Relaxed point defects in MgZn2S3 (Cmc21)

Each is one defect in a periodic cell, named by the atoms that it adds and removes. Nearby atoms may have rearranged, and its site needn't be the most stable one. Unless it was free, the lattice is the bulk crystal's, which may come from another functional.

One interstitial Al atom (AlMg12S36Zn24, charge +1), loosely relaxed in r2SCAN:
73
Lattice="-11.6438 0 0 -5.8219 10.0842 0 0 0 -12.6345" pbc="T T T"
S -5.82 2.131 -11.913
S -11.618 5.49 -11.934
S -3.858 5.617 -11.868
S -5.845 8.886 -11.913
S -2.009 2.25 -11.812
S -9.627 2.253 -11.839
S -7.838 5.62 -11.84
S -13.66 8.972 -11.841
S -9.605 9.001 -11.808
Al -13.678 6.736 -10.756
Zn -9.697 2.249 -9.505
Mg -5.817 2.181 -9.471
Zn -1.952 2.199 -9.467
Zn -7.817 5.605 -9.506
Mg -5.835 8.932 -9.465
Zn -9.635 8.981 -9.461
Mg -11.627 5.581 -9.376
Zn -3.936 5.508 -9.296
Zn -13.549 9.023 -9.331
S -11.627 1.175 -8.766
S -7.844 1.103 -8.654
S -3.812 1.073 -8.662
S -9.637 4.422 -8.664
S -5.885 4.509 -8.737
S -7.815 7.773 -8.672
S -11.565 7.963 -8.672
S -13.659 4.363 -8.615
S -15.478 7.794 -8.647
Mg -11.641 1.124 -6.32
Zn -7.782 1.104 -6.303
Zn -3.849 1.093 -6.321
Zn -13.602 4.424 -6.274
Zn -9.671 4.448 -6.316
Mg -5.838 4.471 -6.282
Zn -15.511 7.815 -6.278
Zn -7.779 7.816 -6.332
Mg -11.613 7.862 -6.239
S -5.815 2.134 -5.602
S -11.638 5.503 -5.613
S -5.826 8.875 -5.609
S -2 2.241 -5.492
S -9.638 2.26 -5.521
S -7.833 5.633 -5.523
S -3.818 5.614 -5.516
S -13.652 8.991 -5.521
S -9.602 9.001 -5.495
Zn -9.688 2.231 -3.194
Mg -5.811 2.191 -3.17
Zn -1.953 2.216 -3.165
Mg -11.626 5.553 -3.175
Zn -7.786 5.608 -3.196
Zn -3.875 5.576 -3.181
Mg -5.838 8.935 -3.176
Zn -13.599 8.969 -3.188
Zn -9.663 8.969 -3.169
S -5.834 4.531 -2.467
S -11.639 7.9 -2.476
S -7.829 1.067 -2.374
S -11.634 1.177 -2.443
S -13.648 4.426 -2.379
S -9.618 4.417 -2.386
S -15.459 7.784 -2.408
S -7.825 7.783 -2.352
S -3.809 1.064 -2.348
Zn -7.784 1.144 -0.059
Zn -13.581 4.369 -0.077
Zn -9.644 4.414 -0.067
Zn -15.61 7.878 -0.128
Mg -11.545 7.874 -0.065
Mg -11.644 1.136 -0.01
Zn -3.852 1.09 -0.023
Mg -5.898 4.438 -0.048
Zn -7.787 7.806 -0.027

One interstitial Al atom (AlMg12S36Zn24, charge -1), loosely relaxed in r2SCAN:
73
Lattice="-11.6438 0 0 -5.8219 10.0842 0 0 0 -12.6345" pbc="T T T"
Mg -5.742 4.591 -12.556
Mg -11.664 7.79 -12.627
Zn -7.815 7.85 -12.621
S -11.438 5.445 -11.988
S -5.965 9.175 -12.045
S -5.744 2.231 -11.917
S -2.005 2.245 -11.862
S -13.647 9.077 -11.923
S -9.556 2.297 -11.819
S -7.828 5.663 -11.823
S -9.686 8.982 -11.818
Al -14.134 6.015 -11.227
S -4.747 6.341 -11.205
Zn -13.509 7.933 -9.794
Mg -5.705 8.837 -9.625
Mg -5.886 2.113 -9.458
Zn -1.943 2.206 -9.521
Mg -11.675 5.61 -9.546
Zn -7.834 5.595 -9.476
Zn -9.611 8.962 -9.481
Zn -9.61 2.196 -9.445
Zn -4.122 5.677 -8.951
S -11.634 1.137 -8.819
S -7.836 0.956 -8.701
S -3.805 1.067 -8.694
S -13.74 4.416 -8.702
S -9.693 4.421 -8.69
S -7.738 7.8 -8.693
S -11.486 7.882 -8.658
S -5.983 4.415 -8.596
S -15.443 7.895 -8.412
Mg -11.595 1.102 -6.388
Zn -7.742 1.098 -6.43
Zn -3.85 1.074 -6.364
Zn -9.672 4.468 -6.369
Zn -7.726 7.825 -6.354
Zn -13.593 4.451 -6.335
Mg -11.626 7.854 -6.253
Mg -5.847 4.45 -6.186
Zn -15.468 7.891 -6.127
S -5.788 2.111 -5.554
S -1.979 2.234 -5.595
S -9.597 2.27 -5.578
S -11.638 5.499 -5.6
S -7.836 5.648 -5.49
S -3.806 5.624 -5.485
S -5.828 8.901 -5.513
S -9.588 8.982 -5.514
S -13.591 9.028 -5.415
Zn -1.922 2.186 -3.273
Zn -9.614 2.251 -3.259
Mg -11.576 5.544 -3.155
Zn -7.73 5.619 -3.155
Zn -9.653 8.951 -3.182
Mg -5.764 2.207 -3.121
Zn -3.812 5.581 -3.145
Zn -13.558 8.98 -3.094
Mg -5.806 8.953 -3.08
S -11.578 1.234 -2.508
S -13.59 4.364 -2.49
S -3.759 1.05 -2.363
S -7.79 1.105 -2.359
S -9.557 4.411 -2.4
S -5.765 4.556 -2.385
S -11.602 7.88 -2.444
S -15.435 7.78 -2.323
S -7.813 7.791 -2.332
Zn -13.684 4.385 -0.19
Mg -11.599 1.37 -0.083
Zn -9.537 4.436 -0.058
Zn -3.832 1.072 -0.009
Zn -7.714 1.192 -0.023
Zn -15.644 8.118 -0.026

One interstitial Al atom (AlMg12S36Zn24, charge -3), loosely relaxed in r2SCAN:
73
Lattice="-11.6438 0 0 -5.8219 10.0842 0 0 0 -12.6345" pbc="T T T"
Zn -8.137 1.12 -12.625
Mg -11.981 1.514 -12.613
Zn -7.807 7.905 -12.603
Zn -9.624 4.559 -12.545
S -5.76 8.892 -12.174
S -6.224 2.182 -12.085
S -3.701 5.642 -12.034
S -11.569 5.669 -11.955
S -9.75 8.988 -11.882
S -7.74 5.692 -11.829
S -13.74 9.048 -11.826
S -9.857 2.378 -11.735
Al -2.843 2.552 -11.493
S -1.538 0.904 -10.678
Zn -3.684 4.361 -10.022
Mg -5.587 2.263 -9.704
Mg -5.824 9.231 -9.645
Mg -11.61 5.661 -9.525
Zn -7.652 5.698 -9.491
Zn -9.616 9.094 -9.528
Zn -9.614 2.328 -9.377
Zn -13.715 9.035 -9.448
Zn -1.671 2.157 -8.793
S -5.756 4.557 -8.801
S -15.562 7.898 -8.778
S -11.648 7.995 -8.818
S -7.667 1.197 -8.74
S -9.566 4.574 -8.685
S -7.76 7.895 -8.696
S -13.463 4.451 -8.518
S -3.843 1.077 -8.417
S -11.249 1.187 -8.214
Zn -15.582 7.96 -6.513
Zn -7.778 1.203 -6.421
Mg -5.779 4.543 -6.391
Zn -9.659 4.56 -6.363
Mg -11.689 7.912 -6.407
Zn -7.739 7.9 -6.371
Zn -13.587 4.559 -6.226
Zn -3.966 1.106 -6.15
Mg -11.575 1.177 -5.878
S -11.593 5.613 -5.57
S -3.824 5.746 -5.571
S -13.684 9.085 -5.607
S -5.885 2.256 -5.531
S -2.056 2.325 -5.467
S -7.788 5.695 -5.545
S -9.663 8.95 -5.53
S -9.543 2.427 -5.414
S -5.839 8.88 -5.429
Zn -13.675 9.026 -3.282
Zn -7.789 5.659 -3.204
Zn -3.879 5.674 -3.244
Zn -9.76 8.931 -3.218
Mg -5.966 2.259 -3.097
Zn -2.099 2.322 -3.135
Zn -9.73 2.357 -3.11
Mg -11.63 5.639 -3.142
Mg -5.872 8.97 -2.969
S -3.957 1.046 -2.529
S -11.736 1.292 -2.46
S -13.654 4.529 -2.477
S -5.835 4.612 -2.486
S -11.74 7.971 -2.473
S -7.97 1.079 -2.352
S -15.453 7.838 -2.433
S -9.628 4.521 -2.293
S -7.92 7.818 -2.347
Zn -4.125 1.141 -0.188
Zn -13.345 4.263 -0.094
Zn -15.503 7.788 -0.061
Mg -5.74 4.504 -0.023
Mg -11.748 7.954 -0.017

One interstitial Al atom (AlMg12S36Zn24, charge -2, atomic moments summing to 0.4 μB), loosely relaxed in r2SCAN:
73
Lattice="-11.6438 0 0 -5.8219 10.0842 0 0 0 -12.6345" pbc="T T T"
Zn -3.823 1.028 -12.614
Zn -7.658 1.362 -12.615
Mg -11.789 7.819 -12.586
Zn -7.766 7.841 -12.621
Mg -5.598 4.681 -12.519
S -5.835 9.106 -12.154
S -11.596 5.44 -12.053
S -5.657 2.32 -11.905
S -7.85 5.635 -11.86
S -1.96 2.133 -11.82
S -9.569 2.368 -11.814
S -9.691 8.927 -11.837
S -13.573 9.316 -11.841
Al -14.338 6.149 -11.472
S -4.925 6.372 -10.976
Zn -13.55 7.889 -9.861
Mg -5.625 8.682 -9.714
Mg -11.776 5.556 -9.622
Mg -5.87 2.132 -9.454
Zn -1.92 2.142 -9.473
Zn -7.81 5.564 -9.5
Zn -9.627 8.906 -9.5
Zn -9.617 2.209 -9.439
Zn -4.03 5.596 -8.966
S -11.6 1.036 -8.857
S -7.827 0.996 -8.689
S -3.817 1.015 -8.69
S -9.73 4.443 -8.708
S -11.516 7.822 -8.702
S -7.728 7.782 -8.714
S -13.705 4.33 -8.611
S -5.985 4.389 -8.534
S -15.384 7.85 -8.36
Mg -11.58 1.074 -6.428
Zn -3.851 1.06 -6.361
Zn -7.721 1.151 -6.431
Zn -9.683 4.479 -6.382
Zn -7.727 7.825 -6.375
Zn -13.57 4.416 -6.286
Mg -11.642 7.834 -6.297
Mg -5.832 4.455 -6.154
Zn -15.439 7.897 -6.09
S -1.961 2.189 -5.58
S -9.608 2.277 -5.585
S -11.635 5.502 -5.556
S -5.763 2.118 -5.512
S -3.785 5.617 -5.468
S -7.838 5.651 -5.493
S -5.83 8.893 -5.52
S -9.609 8.961 -5.522
S -13.556 9.073 -5.439
Zn -1.934 2.182 -3.264
Zn -9.61 2.282 -3.265
Zn -7.734 5.629 -3.156
Zn -9.686 8.942 -3.181
Mg -5.753 2.247 -3.079
Mg -11.621 5.556 -3.102
Zn -3.795 5.613 -3.136
Zn -13.537 9.046 -3.125
Mg -5.83 8.98 -3.083
S -11.573 1.259 -2.519
S -13.623 4.341 -2.452
S -9.575 4.44 -2.409
S -5.758 4.603 -2.368
S -15.424 7.851 -2.447
S -11.631 7.902 -2.416
S -3.768 1.04 -2.345
S -7.786 1.158 -2.336
S -7.831 7.801 -2.346
Mg -11.545 1.325 -0.087
Zn -13.92 4.239 -0.123
Zn -9.631 4.504 -0.06
Zn -15.391 8.098 -0.117

One interstitial Al atom (AlMg12S36Zn24, atomic moments summing to 0.4 μB), relaxed in r2SCAN:
73
Lattice="-11.6438 0 0 -5.8219 10.0842 0 0 0 -12.6345" pbc="T T T"
Mg -5.795 4.476 -12.616
Zn -7.804 7.825 -12.63
S -11.293 5.4 -11.982
S -6.001 9.181 -11.972
S -5.79 2.133 -11.914
S -2.043 2.405 -11.851
S -9.544 2.201 -11.826
S -7.777 5.638 -11.821
S -13.676 8.857 -11.826
S -9.653 9.002 -11.822
S -4.698 6.218 -11.337
Al -14.092 6.299 -11.346
Mg -11.704 5.575 -9.559
Zn -9.68 2.226 -9.478
Mg -5.823 2.162 -9.462
Zn -1.968 2.257 -9.51
Zn -7.821 5.569 -9.482
Zn -9.652 8.95 -9.482
Mg -5.814 8.908 -9.542
Zn -13.585 8.871 -9.431
Zn -4.035 5.646 -9.093
S -11.658 1.178 -8.796
S -7.83 1.02 -8.685
S -3.798 1.056 -8.689
S -9.691 4.42 -8.692
S -7.802 7.769 -8.685
S -11.597 7.891 -8.737
S -13.717 4.435 -8.642
S -5.936 4.448 -8.618
S -15.483 7.886 -8.494
Mg -11.624 1.117 -6.358
Zn -3.841 1.066 -6.352
Zn -9.658 4.432 -6.363
Zn -7.751 1.06 -6.348
Zn -13.592 4.446 -6.292
Mg -11.618 7.822 -6.298
Zn -7.757 7.805 -6.346
Mg -5.829 4.443 -6.198
Zn -15.501 7.86 -6.179
S -5.797 2.094 -5.57
S -9.602 2.236 -5.554
S -1.994 2.237 -5.551
S -11.613 5.483 -5.613
S -5.842 8.892 -5.558
S -7.829 5.625 -5.507
S -3.807 5.626 -5.476
S -13.604 8.977 -5.46
S -9.61 8.969 -5.516
Zn -9.623 2.203 -3.224
Zn -1.928 2.199 -3.228
Mg -11.545 5.524 -3.177
Zn -7.722 5.585 -3.178
Zn -9.648 8.932 -3.178
Mg -5.769 2.16 -3.134
Zn -3.809 5.575 -3.135
Zn -13.564 8.926 -3.132
Mg -5.831 8.942 -3.128
S -11.598 1.205 -2.479
S -13.573 4.391 -2.461
S -3.755 1.034 -2.354
S -9.535 4.371 -2.397
S -5.761 4.511 -2.419
S -11.603 7.86 -2.446
S -7.788 1.03 -2.349
S -15.461 7.785 -2.336
S -7.809 7.758 -2.337
Zn -13.409 4.556 -0.17
Mg -11.668 1.378 -0.054
Zn -9.428 4.35 -0.066
Zn -15.781 8.095 -0.077
Zn -7.728 1.049 -0.023
Zn -3.799 1.101 -0.014
Mg -11.561 7.735 -0.015

One interstitial Al atom (AlMg12S36Zn24, charge +2, atomic moments summing to 0.5 μB), loosely relaxed in r2SCAN:
73
Lattice="-11.6438 0 0 -5.8219 10.0842 0 0 0 -12.6345" pbc="T T T"
S -5.814 2.131 -11.9
S -5.841 8.88 -11.9
S -9.659 2.257 -11.819
S -2.014 2.252 -11.822
S -11.751 5.595 -11.844
S -7.848 5.642 -11.818
S -3.782 5.654 -11.826
S -13.635 8.868 -11.807
S -9.592 9.018 -11.815
Al -13.604 6.734 -10.852
Zn -9.7 2.217 -9.474
Mg -5.808 2.181 -9.453
Zn -1.959 2.196 -9.478
Zn -7.794 5.613 -9.479
Zn -9.648 8.978 -9.476
Mg -5.845 8.928 -9.448
Mg -11.562 5.509 -9.256
Zn -3.936 5.519 -9.291
Zn -13.587 9.044 -9.297
S -11.64 1.176 -8.759
S -11.617 7.913 -8.756
S -3.811 1.065 -8.664
S -13.655 4.386 -8.655
S -5.868 4.51 -8.735
S -15.464 7.781 -8.67
S -7.835 7.774 -8.664
S -7.833 1.105 -8.637
S -9.573 4.38 -8.637
Mg -11.635 1.127 -6.311
Zn -7.782 1.11 -6.277
Zn -3.852 1.097 -6.321
Zn -13.608 4.431 -6.287
Zn -9.641 4.43 -6.286
Mg -5.844 4.472 -6.275
Zn -15.501 7.805 -6.281
Zn -7.779 7.803 -6.322
Mg -11.62 7.865 -6.284
S -11.629 5.503 -5.665
S -5.814 2.139 -5.592
S -5.818 8.867 -5.637
S -9.636 2.255 -5.479
S -2.001 2.251 -5.518
S -7.828 5.63 -5.482
S -3.819 5.61 -5.522
S -13.647 8.988 -5.533
S -9.612 8.996 -5.526
Mg -5.825 2.199 -3.16
Zn -1.966 2.212 -3.194
Mg -11.639 5.558 -3.227
Zn -7.792 5.608 -3.151
Zn -3.886 5.575 -3.189
Mg -5.842 8.93 -3.207
Zn -13.605 8.958 -3.204
Zn -9.661 8.973 -3.205
Zn -9.703 2.224 -3.149
S -11.655 1.167 -2.451
S -11.637 7.897 -2.522
S -3.819 1.065 -2.367
S -13.647 4.425 -2.409
S -5.831 4.537 -2.421
S -15.466 7.784 -2.414
S -7.83 7.794 -2.359
S -7.837 1.047 -2.342
S -9.658 4.43 -2.344
Zn -15.634 7.897 -0.151
Zn -3.847 1.094 -0.051
Zn -7.78 1.223 -0.055
Zn -13.6 4.33 -0.134
Mg -11.494 7.929 -0.142
Mg -11.666 1.116 -0.027
Zn -9.601 4.413 -0.047
Mg -5.886 4.455 -0.003
Zn -7.781 7.828 -0.044

One interstitial Co atom (CoMg12S36Zn24, charge +3, atomic moments summing to 2.1 μB), loosely relaxed in r2SCAN:
73
Lattice="-11.6438 0 0 -5.8219 10.0842 0 0 0 -12.6345" pbc="T T T"
Mg -5.858 4.493 -12.613
S -5.814 2.145 -11.915
S -5.848 8.882 -11.918
S -9.676 2.254 -11.814
S -2.03 2.263 -11.839
S -11.815 5.619 -11.806
S -7.864 5.657 -11.819
S -3.763 5.695 -11.8
S -13.663 8.897 -11.801
S -9.619 9.004 -11.846
Co -13.622 6.776 -10.674
Zn -9.73 2.229 -9.476
Mg -5.812 2.186 -9.477
Zn -1.981 2.223 -9.506
Zn -7.798 5.63 -9.488
Mg -5.847 8.94 -9.474
Zn -9.685 8.973 -9.524
Zn -3.996 5.516 -9.359
Zn -13.602 9.114 -9.364
Mg -11.494 5.465 -9.319
S -11.668 1.192 -8.757
S -11.687 7.864 -8.842
S -3.819 1.061 -8.671
S -13.654 4.468 -8.726
S -5.89 4.506 -8.721
S -15.424 7.768 -8.734
S -7.855 7.796 -8.682
S -7.843 1.141 -8.632
S -9.538 4.372 -8.601
Zn -7.768 7.805 -6.35
Mg -11.634 1.134 -6.315
Zn -7.769 1.102 -6.287
Zn -3.852 1.092 -6.34
Zn -9.639 4.427 -6.265
Zn -13.595 4.464 -6.343
Mg -5.847 4.475 -6.265
Zn -15.481 7.796 -6.328
Mg -11.637 7.852 -6.345
S -11.63 5.508 -5.666
S -5.804 8.861 -5.664
S -5.815 2.136 -5.578
S -9.627 2.25 -5.464
S -2.02 2.283 -5.547
S -7.839 5.648 -5.459
S -3.815 5.615 -5.539
S -13.652 8.986 -5.54
S -9.628 8.984 -5.541
Zn -1.994 2.246 -3.213
Mg -11.67 5.569 -3.223
Zn -3.889 5.595 -3.204
Mg -5.851 8.935 -3.219
Zn -13.625 8.965 -3.206
Zn -9.701 8.971 -3.212
Zn -9.717 2.24 -3.135
Mg -5.848 2.206 -3.136
Zn -7.812 5.607 -3.127
S -11.683 1.184 -2.477
S -11.661 7.905 -2.512
S -3.821 1.065 -2.378
S -13.671 4.437 -2.391
S -5.831 4.559 -2.416
S -15.476 7.789 -2.413
S -7.853 7.806 -2.375
S -7.86 1.047 -2.326
S -9.686 4.443 -2.323
Zn -3.857 1.09 -0.054
Zn -13.633 4.378 -0.094
Zn -7.789 7.834 -0.052
Zn -15.605 7.894 -0.131
Mg -11.571 7.918 -0.107
Mg -11.683 1.121 -0.042
Zn -7.783 1.186 -0.017
Zn -9.615 4.412 -0.023

One interstitial Co atom (CoMg12S36Zn24, charge +1, atomic moments summing to 1.9 μB), relaxed in r2SCAN:
73
Lattice="-11.6438 0 0 -5.8219 10.0842 0 0 0 -12.6345" pbc="T T T"
Mg -11.629 1.128 -12.625
Zn -9.701 4.451 -12.617
Mg -5.865 4.498 -12.624
Mg -11.645 7.879 -12.61
S -5.839 2.169 -11.913
S -2.009 2.318 -11.856
S -11.721 5.504 -11.869
S -3.803 5.616 -11.86
S -5.819 8.873 -11.914
S -9.636 2.273 -11.818
S -7.865 5.657 -11.827
S -13.648 9.015 -11.822
S -9.625 9.022 -11.832
Co -13.668 4.456 -10.712
Mg -5.834 2.223 -9.474
Zn -9.664 2.263 -9.485
Zn -7.788 5.643 -9.491
Mg -5.832 8.936 -9.476
Zn -13.6 9.008 -9.49
Zn -9.656 8.994 -9.497
Zn -1.938 2.183 -9.423
Mg -11.554 5.647 -9.362
Zn -3.942 5.688 -9.438
S -11.618 1.189 -8.767
S -5.833 4.566 -8.768
S -11.628 7.979 -8.757
S -3.819 1.097 -8.675
S -15.45 7.844 -8.669
S -7.832 1.093 -8.649
S -9.597 4.44 -8.647
S -7.832 7.813 -8.648
S -13.622 4.48 -8.53
Mg -11.614 1.14 -6.317
Zn -7.778 1.118 -6.303
Zn -3.864 1.112 -6.328
Zn -9.646 4.466 -6.308
Mg -5.841 4.506 -6.319
Zn -7.777 7.845 -6.302
Zn -15.497 7.867 -6.323
Mg -11.636 7.925 -6.315
Zn -13.587 4.491 -6.119
S -5.812 2.175 -5.605
S -11.604 5.575 -5.64
S -5.813 8.899 -5.592
S -9.63 2.289 -5.489
S -1.992 2.259 -5.537
S -7.824 5.656 -5.493
S -3.843 5.669 -5.539
S -13.65 9.015 -5.494
S -9.626 9.023 -5.492
Mg -5.829 2.232 -3.163
Zn -1.963 2.183 -3.211
Mg -11.572 5.643 -3.214
Zn -7.794 5.622 -3.151
Zn -3.945 5.668 -3.213
Zn -13.611 8.982 -3.156
Zn -9.681 8.986 -3.151
Zn -9.686 2.265 -3.15
Mg -5.819 8.951 -3.148
S -13.644 4.466 -2.612
S -7.832 1.091 -2.356
S -3.822 1.098 -2.353
S -11.648 1.205 -2.432
S -5.832 4.566 -2.43
S -7.829 7.813 -2.354
S -11.643 7.935 -2.421
S -9.648 4.457 -2.324
S -15.459 7.81 -2.341
Zn -13.58 4.473 -0.424
Zn -7.788 1.11 -0.026
Zn -3.896 1.123 -0.017
Zn -7.784 7.84 -0.025
Zn -15.482 7.853 -0.003

One interstitial Co atom (CoMg12S36Zn24, charge -1), relaxed in r2SCAN:
73
Lattice="-11.6438 0 0 -5.8219 10.0842 0 0 0 -12.6345" pbc="T T T"
Mg -11.689 1.185 -12.584
Mg -5.761 4.49 -12.631
Zn -15.483 7.782 -12.591
Zn -7.783 7.83 -12.631
S -11.443 5.65 -12.097
S -5.843 2.151 -11.936
S -5.816 8.899 -11.941
S -9.637 2.293 -11.831
S -2.033 2.338 -11.84
S -7.753 5.643 -11.82
S -3.781 5.592 -11.842
S -13.647 9.005 -11.82
S -9.603 9.049 -11.824
Co -2.52 4.132 -10.541
Mg -11.808 5.486 -9.685
Zn -9.674 2.261 -9.481
Mg -5.715 2.273 -9.495
Zn -7.853 5.595 -9.471
Zn -9.729 8.939 -9.482
Mg -5.855 8.922 -9.506
Zn -13.597 8.981 -9.471
Zn -3.925 5.642 -9.384
Zn -1.94 2.214 -9.345
S -11.671 7.837 -8.815
S -11.615 1.147 -8.75
S -7.783 1.111 -8.702
S -9.734 4.458 -8.717
S -5.906 4.573 -8.712
S -15.489 7.843 -8.666
S -7.853 7.794 -8.676
S -3.824 1.011 -8.616
S -13.625 4.512 -8.476
Zn -7.784 1.104 -6.368
Zn -9.734 4.46 -6.376
Mg -11.688 7.799 -6.374
Mg -11.666 1.124 -6.317
Zn -3.889 1.061 -6.298
Mg -5.847 4.487 -6.29
Zn -15.535 7.823 -6.333
Zn -7.797 7.815 -6.342
Zn -13.642 4.437 -6.199
S -5.838 2.148 -5.581
S -11.659 5.502 -5.554
S -5.851 8.875 -5.58
S -2.033 2.219 -5.465
S -9.648 2.263 -5.542
S -7.869 5.623 -5.535
S -3.862 5.648 -5.465
S -9.679 8.944 -5.529
S -13.669 8.993 -5.546
Zn -9.701 2.226 -3.202
Zn -7.794 5.608 -3.202
Zn -13.642 8.967 -3.205
Zn -9.7 8.957 -3.198
Mg -5.839 2.203 -3.143
Zn -1.972 2.217 -3.132
Mg -11.621 5.586 -3.12
Zn -3.894 5.626 -3.131
Mg -5.84 8.931 -3.13
S -11.672 7.941 -2.476
S -7.853 1.063 -2.364
S -3.836 1.053 -2.363
S -11.648 1.184 -2.417
S -13.651 4.441 -2.397
S -9.612 4.407 -2.389
S -5.847 4.543 -2.448
S -7.855 7.787 -2.351
S -15.472 7.807 -2.331
Zn -9.554 4.469 -0.053
Zn -13.413 4.574 -0.112
Zn -7.806 1.1 -0.011
Zn -3.834 1.165 -0.011
Mg -11.606 7.975 -0.038

One interstitial Co atom (CoMg12S36Zn24, atomic moments summing to 1 μB), relaxed in r2SCAN:
73
Lattice="-11.6438 0 0 -5.8219 10.0842 0 0 0 -12.6345" pbc="T T T"
Mg -11.654 1.161 -12.607
Zn -15.477 7.818 -12.622
S -11.501 5.619 -12.016
S -5.845 2.143 -11.928
S -3.824 5.603 -11.851
S -5.804 8.891 -11.927
S -9.636 2.293 -11.835
S -2.029 2.311 -11.846
S -7.779 5.647 -11.82
S -13.64 8.992 -11.822
S -9.595 9.035 -11.823
Co -2.463 4.199 -10.568
Mg -11.656 5.578 -9.569
Mg -5.811 2.224 -9.485
Zn -9.693 2.252 -9.494
Zn -7.833 5.606 -9.477
Zn -9.704 8.948 -9.486
Mg -5.848 8.923 -9.49
Zn -13.616 8.971 -9.479
Zn -2.015 2.149 -9.388
Zn -4.01 5.619 -9.4
S -11.656 1.168 -8.77
S -11.659 7.9 -8.784
S -7.84 1.081 -8.682
S -9.676 4.437 -8.691
S -5.915 4.531 -8.703
S -15.488 7.806 -8.671
S -7.847 7.794 -8.668
S -3.869 1.027 -8.622
S -13.563 4.509 -8.534
Zn -9.71 4.456 -6.354
Mg -11.661 1.12 -6.323
Zn -7.799 1.093 -6.346
Zn -3.892 1.074 -6.291
Mg -5.857 4.479 -6.272
Zn -15.53 7.827 -6.328
Mg -11.668 7.839 -6.343
Zn -7.794 7.822 -6.33
Zn -13.62 4.456 -6.19
S -5.847 2.139 -5.585
S -11.644 5.521 -5.579
S -5.842 8.876 -5.583
S -2.027 2.241 -5.494
S -9.655 2.264 -5.533
S -7.864 5.633 -5.521
S -3.851 5.64 -5.494
S -13.67 8.986 -5.529
S -9.659 8.968 -5.512
Zn -9.697 2.235 -3.194
Zn -1.962 2.214 -3.154
Zn -7.792 5.61 -3.189
Zn -3.901 5.621 -3.155
Zn -13.628 8.969 -3.191
Zn -9.685 8.971 -3.179
Mg -5.844 2.197 -3.148
Mg -11.604 5.6 -3.149
Mg -5.832 8.931 -3.134
S -5.842 4.538 -2.451
S -11.655 7.939 -2.467
S -7.855 1.064 -2.356
S -3.827 1.074 -2.357
S -11.648 1.187 -2.425
S -13.641 4.448 -2.438
S -9.618 4.418 -2.375
S -15.464 7.795 -2.339
S -7.844 7.79 -2.35
Zn -13.426 4.572 -0.184
Zn -7.807 1.092 -0.014
Zn -3.864 1.134 -0.017
Zn -9.589 4.475 -0.044
Mg -5.811 4.474 -0.01
Zn -7.766 7.83 -0.009
Mg -11.599 7.948 -0.033

One interstitial Co atom (CoMg12S36Zn24, charge +2, atomic moments summing to 2.8 μB), loosely relaxed in r2SCAN:
73
Lattice="-11.6438 0 0 -5.8219 10.0842 0 0 0 -12.6345" pbc="T T T"
Mg -5.826 4.504 -12.614
S -5.806 2.167 -11.908
S -5.851 8.882 -11.911
S -9.667 2.263 -11.814
S -2.023 2.262 -11.842
S -11.747 5.594 -11.834
S -7.831 5.655 -11.82
S -3.713 5.709 -11.785
S -13.655 8.922 -11.816
S -9.626 9.015 -11.847
Co -13.501 6.824 -10.685
Zn -9.707 2.204 -9.475
Mg -5.807 2.196 -9.468
Zn -1.996 2.207 -9.504
Zn -7.79 5.625 -9.487
Zn -9.71 8.947 -9.523
Mg -5.882 8.936 -9.463
Zn -3.96 5.542 -9.373
Zn -13.682 9.123 -9.37
Mg -11.493 5.394 -9.334
S -11.757 7.814 -8.88
S -11.667 1.189 -8.763
S -3.836 1.034 -8.677
S -13.655 4.442 -8.711
S -5.868 4.523 -8.741
S -15.469 7.784 -8.693
S -7.884 7.782 -8.663
S -7.826 1.136 -8.616
S -9.521 4.351 -8.61
Mg -11.657 1.138 -6.312
Zn -7.788 1.117 -6.254
Zn -3.878 1.088 -6.328
Zn -13.613 4.45 -6.322
Zn -9.648 4.429 -6.264
Mg -5.845 4.484 -6.279
Zn -15.518 7.817 -6.291
Mg -11.675 7.836 -6.348
Zn -7.81 7.806 -6.315
S -11.639 5.501 -5.663
S -5.823 2.153 -5.583
S -5.842 8.873 -5.649
S -9.673 8.978 -5.554
S -9.653 2.253 -5.471
S -2.03 2.265 -5.54
S -7.832 5.631 -5.476
S -3.819 5.623 -5.537
S -13.661 8.988 -5.541
Zn -1.984 2.233 -3.203
Mg -11.656 5.566 -3.221
Zn -3.886 5.599 -3.2
Mg -5.853 8.935 -3.208
Zn -13.622 8.969 -3.203
Zn -9.702 8.966 -3.215
Zn -9.714 2.236 -3.139
Mg -5.831 2.219 -3.145
Zn -7.792 5.615 -3.14
S -11.675 1.177 -2.463
S -11.666 7.898 -2.517
S -3.826 1.064 -2.384
S -13.664 4.436 -2.399
S -5.823 4.56 -2.408
S -15.479 7.798 -2.408
S -7.852 7.809 -2.372
S -7.845 1.062 -2.338
S -9.667 4.443 -2.333
Zn -3.856 1.102 -0.064
Zn -13.59 4.377 -0.108
Zn -7.795 7.836 -0.054
Zn -15.599 7.9 -0.124
Mg -11.563 7.916 -0.124
Mg -11.672 1.121 -0.036
Zn -7.77 1.235 -0.045
Zn -9.587 4.423 -0.031
